Relaxed structures: Mg3Hg2Se5

Biaxial strain was applied to Mg3Hg2Se5 in the (001) plane. Positive strain is tensile. The atoms and the rest of the lattice relaxed, so that the only stress is the imposed one.

Mg3Hg2Se5 (I-4m2), relaxed in PBEsol (VASP):
{"group": "I-4m2", "cell": {"a": 4.279, "c": 29.79}, "sites": [["Hg", "4e", 0, 0, 0.1974], ["Mg", "2a", 0, 0, 0], ["Mg", "4e", 0, 0, 0.4032], ["Se", "2c", 0, 0.5, 0.25], ["Se", "4f", 0, 0.5, 0.0484], ["Se", "4f", 0, 0.5, 0.6445]]}

Mg3Hg2Se5 (I-4m2), -0.75% biaxial strain in the (001) plane, relaxed in HSE06 (VASP):
{"group": "I-4m2", "cell": {"a": 4.253, "c": 30.327}, "sites": [["Hg", "4e", 0, 0, 0.1971], ["Mg", "2a", 0, 0, 0], ["Mg", "4e", 0, 0, 0.4036], ["Se", "2c", 0, 0.5, 0.25], ["Se", "4f", 0, 0.5, 0.0482], ["Se", "4f", 0, 0.5, 0.6441]]}

Mg3Hg2Se5 (I-4m2), -0.75% biaxial strain in the (001) plane, relaxed in PBEsol (VASP):
{"group": "I-4m2", "cell": {"a": 4.246, "c": 30.132}, "sites": [["Hg", "4e", 0, 0, 0.1974], ["Mg", "2a", 0, 0, 0], ["Mg", "4e", 0, 0, 0.4032], ["Se", "2c", 0, 0.5, 0.25], ["Se", "4f", 0, 0.5, 0.0484], ["Se", "4f", 0, 0.5, 0.6447]]}

Mg3Hg2Se5 (I-4m2), -0.75% biaxial strain in the (001) plane, relaxed in r2SCAN (VASP):
{"group": "I-4m2", "cell": {"a": 4.252, "c": 30.34}, "sites": [["Hg", "4e", 0, 0, 0.1969], ["Mg", "2a", 0, 0, 0], ["Mg", "4e", 0, 0, 0.4039], ["Se", "2c", 0, 0.5, 0.25], ["Se", "4f", 0, 0.5, 0.0481], ["Se", "4f", 0, 0.5, 0.6435]]}

Mg3Hg2Se5 (I-4m2), +0.75% biaxial strain in the (001) plane, relaxed in HSE06 (VASP):
{"group": "I-4m2", "cell": {"a": 4.318, "c": 29.678}, "sites": [["Hg", "4e", 0, 0, 0.197], ["Mg", "2a", 0, 0, 0], ["Mg", "4e", 0, 0, 0.4037], ["Se", "2c", 0, 0.5, 0.25], ["Se", "4f", 0, 0.5, 0.0481], ["Se", "4f", 0, 0.5, 0.6439]]}

Mg3Hg2Se5 (I-4m2), +0.75% biaxial strain in the (001) plane, relaxed in PBEsol (VASP):
{"group": "I-4m2", "cell": {"a": 4.311, "c": 29.441}, "sites": [["Hg", "4e", 0, 0, 0.1973], ["Mg", "2a", 0, 0, 0], ["Mg", "4e", 0, 0, 0.4033], ["Se", "2c", 0, 0.5, 0.25], ["Se", "4f", 0, 0.5, 0.0483], ["Se", "4f", 0, 0.5, 0.6444]]}

Mg3Hg2Se5 (I-4m2), +0.75% biaxial strain in the (001) plane, relaxed in r2SCAN (VASP):
{"group": "I-4m2", "cell": {"a": 4.316, "c": 29.667}, "sites": [["Hg", "4e", 0, 0, 0.3032], ["Mg", "2b", 0, 0, 0.5], ["Mg", "4e", 0, 0, 0.096], ["Se", "2d", 0, 0.5, 0.75], ["Se", "4f", 0, 0.5, 0.1433], ["Se", "4f", 0, 0.5, 0.548]]}

Mg3Hg2Se5 (I-4m2), +1.5% biaxial strain in the (001) plane, relaxed in HSE06 (VASP):
{"group": "I-4m2", "cell": {"a": 4.35, "c": 29.336}, "sites": [["Hg", "4e", 0, 0, 0.1969], ["Mg", "2a", 0, 0, 0], ["Mg", "4e", 0, 0, 0.4038], ["Se", "2c", 0, 0.5, 0.25], ["Se", "4f", 0, 0.5, 0.0481], ["Se", "4f", 0, 0.5, 0.6437]]}

Mg3Hg2Se5 (I-4m2), +1.5% biaxial strain in the (001) plane, relaxed in PBEsol (VASP):
{"group": "I-4m2", "cell": {"a": 4.343, "c": 29.083}, "sites": [["Hg", "4e", 0, 0, 0.1972], ["Mg", "2a", 0, 0, 0], ["Mg", "4e", 0, 0, 0.4035], ["Se", "2c", 0, 0.5, 0.25], ["Se", "4f", 0, 0.5, 0.0483], ["Se", "4f", 0, 0.5, 0.6443]]}

Mg3Hg2Se5 (I-4m2), +1.5% biaxial strain in the (001) plane, relaxed in r2SCAN (VASP):
{"group": "I-4m2", "cell": {"a": 4.349, "c": 29.321}, "sites": [["Hg", "4e", 0, 0, 0.1967], ["Mg", "2a", 0, 0, 0], ["Mg", "4e", 0, 0, 0.4041], ["Se", "2c", 0, 0.5, 0.25], ["Se", "4f", 0, 0.5, 0.048], ["Se", "4f", 0, 0.5, 0.6431]]}

Mg3Hg2Se5 (I-4m2), +1.5% biaxial strain in the (001) plane, other dimensions held, relaxed in HSE06 (VASP):
{"group": "I-4m2", "cell": {"a": 4.35, "c": 30.003}, "sites": [["Hg", "4e", 0, 0, 0.1972], ["Mg", "2a", 0, 0, 0], ["Mg", "4e", 0, 0, 0.4035], ["Se", "2c", 0, 0.5, 0.25], ["Se", "4f", 0, 0.5, 0.0482], ["Se", "4f", 0, 0.5, 0.6442]]}

Mg3Hg2Se5 (I-4m2), +1.5% biaxial strain in the (001) plane, other dimensions held, relaxed in PBEsol (VASP):
{"group": "I-4m2", "cell": {"a": 4.343, "c": 29.791}, "sites": [["Hg", "4e", 0, 0, 0.1975], ["Mg", "2a", 0, 0, 0], ["Mg", "4e", 0, 0, 0.4031], ["Se", "2c", 0, 0.5, 0.25], ["Se", "4f", 0, 0.5, 0.0484], ["Se", "4f", 0, 0.5, 0.6447]]}

Mg3Hg2Se5 (I-4m2), +1.5% biaxial strain in the (001) plane, other dimensions held, relaxed in r2SCAN (VASP):
{"group": "I-4m2", "cell": {"a": 4.349, "c": 30.008}, "sites": [["Hg", "4e", 0, 0, 0.1969], ["Mg", "2a", 0, 0, 0], ["Mg", "4e", 0, 0, 0.4038], ["Se", "2c", 0, 0.5, 0.25], ["Se", "4f", 0, 0.5, 0.0481], ["Se", "4f", 0, 0.5, 0.6435]]}
